Relaxed structures: Pm-3m NdZn(111) on P63/mmc Co(0001)

3 cells of NdZn(111) on 13 of Co(0001), with [11-2] along [7-5-20]; the film is strained by −0.6% and −0.6% in the plane and +0.7% along its normal. The learned potential PET-MAD placed the film on the substrate, for up to three pairs of terminations. DFT then relaxed up to 6 Å on each side of the interface, with the rest of the substrate held and the rest of the film rigid, and the same atoms of each slab alone.

The interface (78 Co, 18 Nd and 18 Zn atoms), relaxed in r2SCAN+rVV10:
114
Lattice="-2.4663 8.5434 0 -6.1656 -6.4075 0 0 0 38.4" pbc="T T F"
Co -6.166 -4.984 7.321
Co -4.933 -2.848 7.321
Co -6.166 -0.712 7.321
Co -3.699 -0.712 7.321
Co -1.233 -0.712 7.321
Co -7.399 1.424 7.321
Co -4.933 1.424 7.321
Co -2.466 1.424 7.321
Co -6.166 3.56 7.321
Co -3.699 3.56 7.321
Co -1.233 3.56 7.321
Co -4.933 5.696 7.321
Co -2.466 5.696 7.321
Co -6.166 -3.56 9.322
Co -3.699 -3.56 9.322
Co -7.399 -1.424 9.322
Co -4.933 -1.424 9.322
Co -2.466 -1.424 9.322
Co -6.166 0.712 9.322
Co -3.699 0.712 9.322
Co -1.233 0.712 9.322
Co -7.399 2.848 9.322
Co -4.933 2.848 9.322
Co -2.466 2.848 9.322
Co -3.699 4.984 9.322
Co -2.466 7.12 9.322
Co -6.166 -4.984 11.324
Co -4.933 -2.848 11.324
Co -6.166 -0.712 11.324
Co -3.699 -0.712 11.324
Co -1.233 -0.712 11.324
Co -7.399 1.424 11.324
Co -4.933 1.424 11.324
Co -2.466 1.424 11.324
Co -6.166 3.56 11.324
Co -3.699 3.56 11.324
Co -1.233 3.56 11.324
Co -4.933 5.696 11.324
Co -2.466 5.696 11.324
Co -6.165 -3.553 13.291
Co -3.71 -3.553 13.288
Co -7.401 -1.412 13.295
Co -4.942 -1.423 13.295
Co -2.471 -1.421 13.29
Co -6.162 0.713 13.296
Co -3.705 0.718 13.29
Co -1.236 0.718 13.266
Co -7.4 2.85 13.29
Co -4.935 2.844 13.287
Co -2.467 2.853 13.29
Co -3.696 4.992 13.286
Co -2.468 7.12 13.29
Co -6.182 -4.986 15.328
Co -3.726 -0.726 15.345
Co -1.217 -0.698 15.324
Co -7.376 1.401 15.346
Co -2.456 1.398 15.326
Co -6.142 3.565 15.338
Co -3.713 3.568 15.336
Co -1.221 3.585 15.341
Co -4.928 5.668 15.337
Co -4.924 -2.851 15.393
Co -6.164 -0.716 15.398
Co -4.933 1.422 15.39
Co -2.466 5.688 15.391
Co -2.431 -1.439 17.18
Co -2.494 2.828 17.179
Co -7.4 2.89 17.189
Co -6.212 -3.601 17.289
Co -3.637 0.694 17.29
Co -2.48 7.183 17.292
Co -3.681 -3.55 17.363
Co -7.398 -1.434 17.376
Co -4.927 -1.412 17.38
Co -6.176 0.711 17.38
Co -1.233 0.714 17.371
Co -4.943 2.858 17.362
Co -3.702 4.968 17.369
Zn -5.063 -3.107 19.352
Zn -4.654 1.426 19.353
Zn -2.61 5.934 19.357
Zn -4.938 4.279 19.619
Zn -6.161 -0.724 19.717
Nd -2.844 -1.113 19.875
Nd -7.468 2.354 19.883
Nd -2.022 3.025 19.874
Zn -1.228 0.718 21.66
Nd -5.245 -3.366 22.305
Nd -4.345 1.417 22.321
Nd -2.782 6.219 22.314
Zn -7.152 2.207 23.348
Zn -3.173 -1.326 23.352
Zn -2.054 3.397 23.352
Nd -6.168 -0.715 24.456
Nd -1.235 0.709 24.456
Nd -4.935 4.269 24.456
Zn -5.346 -3.562 25.517
Zn -4.113 1.421 25.517
Zn -2.88 6.405 25.517
Nd -3.292 -1.431 26.612
Nd -6.992 2.129 26.612
Nd -2.059 3.553 26.612
Zn -6.168 -0.718 27.795
Zn -1.236 0.706 27.795
Zn -4.935 4.266 27.795
Nd -5.353 -3.575 28.799
Nd -4.12 1.409 28.799
Nd -2.886 6.393 28.799
Zn -3.297 -1.444 29.919
Zn -6.996 2.116 29.919
Zn -2.063 3.54 29.919
Nd -6.176 -0.736 30.913
Nd -1.244 0.688 30.913
Nd -4.943 4.248 30.913

The strained slab of Pm-3m NdZn(111) alone (18 Nd and 18 Zn atoms), relaxed in r2SCAN+rVV10:
36
Lattice="-2.4663 8.5434 0 -6.1656 -6.4075 0 0 0 25.6" pbc="T T F"
Zn -5.729 -3.919 7.122
Zn -3.63 1.299 7.112
Zn -3.052 6.897 7.123
Nd -3.581 -1.72 7.798
Nd -6.605 2.038 7.783
Nd -2.183 3.948 7.797
Zn -1.246 0.71 8.249
Zn -6.169 -0.72 9.056
Zn -4.934 4.271 9.06
Nd -5.501 -3.735 9.975
Nd -3.939 1.371 9.973
Nd -2.927 6.629 9.977
Zn -3.398 -1.559 10.955
Zn -6.819 2.091 10.986
Zn -2.097 3.719 10.954
Nd -6.167 -0.718 12.094
Nd -1.234 0.706 12.094
Nd -4.934 4.265 12.094
Zn -5.345 -3.566 13.156
Zn -4.111 1.418 13.156
Zn -2.878 6.401 13.156
Nd -3.291 -1.434 14.251
Nd -6.99 2.125 14.251
Nd -2.058 3.549 14.251
Zn -6.167 -0.722 15.433
Zn -1.234 0.702 15.433
Zn -4.934 4.262 15.433
Nd -5.351 -3.578 16.438
Nd -4.118 1.406 16.438
Nd -2.885 6.389 16.438
Zn -3.295 -1.447 17.558
Zn -6.995 2.112 17.558
Zn -2.062 3.536 17.558
Nd -6.175 -0.739 18.551
Nd -1.242 0.685 18.551
Nd -4.942 4.244 18.551

The interface (78 Co, 18 Nd and 18 Zn atoms), relaxed in r2SCAN+rVV10:
114
Lattice="-2.4663 8.5434 0 -6.1656 -6.4075 0 0 0 38.4" pbc="T T F"
Co -6.166 -4.984 7.236
Co -4.933 -2.848 7.236
Co -6.166 -0.712 7.236
Co -3.699 -0.712 7.236
Co -1.233 -0.712 7.236
Co -7.399 1.424 7.236
Co -4.933 1.424 7.236
Co -2.466 1.424 7.236
Co -6.166 3.56 7.236
Co -3.699 3.56 7.236
Co -1.233 3.56 7.236
Co -4.933 5.696 7.236
Co -2.466 5.696 7.236
Co -6.166 -3.56 9.237
Co -3.699 -3.56 9.237
Co -7.399 -1.424 9.237
Co -4.933 -1.424 9.237
Co -2.466 -1.424 9.237
Co -6.166 0.712 9.237
Co -3.699 0.712 9.237
Co -1.233 0.712 9.237
Co -7.399 2.848 9.237
Co -4.933 2.848 9.237
Co -2.466 2.848 9.237
Co -3.699 4.984 9.237
Co -2.466 7.12 9.237
Co -6.166 -4.984 11.238
Co -4.933 -2.848 11.238
Co -6.166 -0.712 11.238
Co -3.699 -0.712 11.238
Co -1.233 -0.712 11.238
Co -7.399 1.424 11.238
Co -4.933 1.424 11.238
Co -2.466 1.424 11.238
Co -6.166 3.56 11.238
Co -3.699 3.56 11.238
Co -1.233 3.56 11.238
Co -4.933 5.696 11.238
Co -2.466 5.696 11.238
Co -3.703 -3.561 13.216
Co -6.166 -3.546 13.219
Co -7.399 -1.426 13.205
Co -4.923 -1.422 13.22
Co -2.469 -1.414 13.206
Co -6.169 0.712 13.22
Co -3.697 0.713 13.205
Co -1.226 0.712 13.222
Co -7.393 2.854 13.212
Co -4.934 2.853 13.203
Co -2.461 2.856 13.203
Co -3.699 4.995 13.224
Co -2.466 7.125 13.189
Co -6.134 -4.954 15.27
Co -4.915 -2.85 15.317
Co -1.228 -0.781 15.265
Co -6.145 -0.75 15.266
Co -3.685 -0.695 15.314
Co -4.909 1.428 15.253
Co -2.463 1.44 15.251
Co -7.44 1.459 15.261
Co -3.696 3.538 15.256
Co -6.141 3.551 15.317
Co -1.236 3.554 15.323
Co -4.958 5.706 15.267
Co -2.394 5.727 15.257
Co -3.641 5.02 17.042
Co -6.202 0.743 17.054
Co -1.229 0.656 17.057
Co -3.677 -3.581 17.294
Co -6.145 -3.537 17.286
Co -7.384 -1.438 17.339
Co -4.915 -1.409 17.274
Co -3.661 0.74 17.264
Co -4.906 2.835 17.291
Co -7.365 2.859 17.296
Co -2.474 2.858 17.288
Co -2.485 -1.412 17.351
Co -2.449 7.129 17.454
Zn -4.794 -2.783 19.424
Nd -5.72 0.391 19.532
Nd -0.949 1.249 19.534
Nd -4.031 4.96 19.542
Zn -3.578 2.189 20.888
Zn -2.311 7.213 20.871
Nd -7.326 -2.146 21.586
Nd -2.992 -0.916 21.577
Nd -6.524 3.297 21.561
Zn -5.671 0.333 22.66
Zn -0.842 1.324 22.667
Zn -4.134 4.993 22.687
Nd -3.552 2.203 23.825
Nd -2.315 7.204 23.797
Nd -4.788 -2.76 23.899
Zn -2.724 -0.634 24.727
Zn -6.424 2.926 24.727
Zn -1.491 4.35 24.727
Nd -5.601 0.078 25.788
Nd -0.669 1.502 25.788
Nd -4.368 5.061 25.788
Zn -4.778 -2.77 26.999
Zn -3.545 2.214 26.999
Zn -2.312 7.197 26.999
Nd -2.726 -0.639 27.916
Nd -6.426 2.92 27.916
Nd -1.493 4.344 27.916
Zn -5.604 0.066 29.247
Zn -0.672 1.489 29.247
Zn -4.371 5.049 29.247
Nd -4.783 -2.782 30.367
Nd -3.55 2.201 30.367
Nd -2.317 7.185 30.367
Zn -2.729 -0.644 30.841
Zn -6.429 2.916 30.841
Zn -1.496 4.34 30.841

The strained slab of Pm-3m NdZn(111) alone (18 Nd and 18 Zn atoms), relaxed in r2SCAN+rVV10:
36
Lattice="-2.4663 8.5434 0 -6.1656 -6.4075 0 0 0 25.6" pbc="T T F"
Nd -5.589 0.087 7.301
Nd -0.662 1.481 7.299
Nd -4.366 5.06 7.298
Zn -4.807 -2.766 8.229
Zn -3.563 2.221 8.246
Zn -2.332 7.194 8.25
Nd -2.713 -0.642 9.37
Nd -6.407 2.921 9.371
Nd -1.475 4.341 9.37
Zn -5.578 0.07 10.342
Zn -0.645 1.489 10.341
Zn -4.338 5.051 10.341
Nd -4.766 -2.778 11.48
Nd -3.532 2.205 11.485
Nd -2.299 7.191 11.485
Zn -2.704 -0.644 12.438
Zn -6.403 2.916 12.438
Zn -1.47 4.34 12.438
Nd -5.581 0.068 13.499
Nd -0.648 1.492 13.499
Nd -4.348 5.052 13.499
Zn -4.757 -2.78 14.71
Zn -3.524 2.204 14.71
Zn -2.291 7.188 14.71
Nd -2.706 -0.649 15.627
Nd -6.405 2.911 15.627
Nd -1.472 4.335 15.627
Zn -5.583 0.056 16.958
Zn -0.651 1.48 16.958
Zn -4.35 5.04 16.958
Nd -4.762 -2.792 18.078
Nd -3.529 2.192 18.078
Nd -2.296 7.176 18.078
Zn -2.709 -0.654 18.552
Zn -6.408 2.906 18.552
Zn -1.476 4.33 18.552
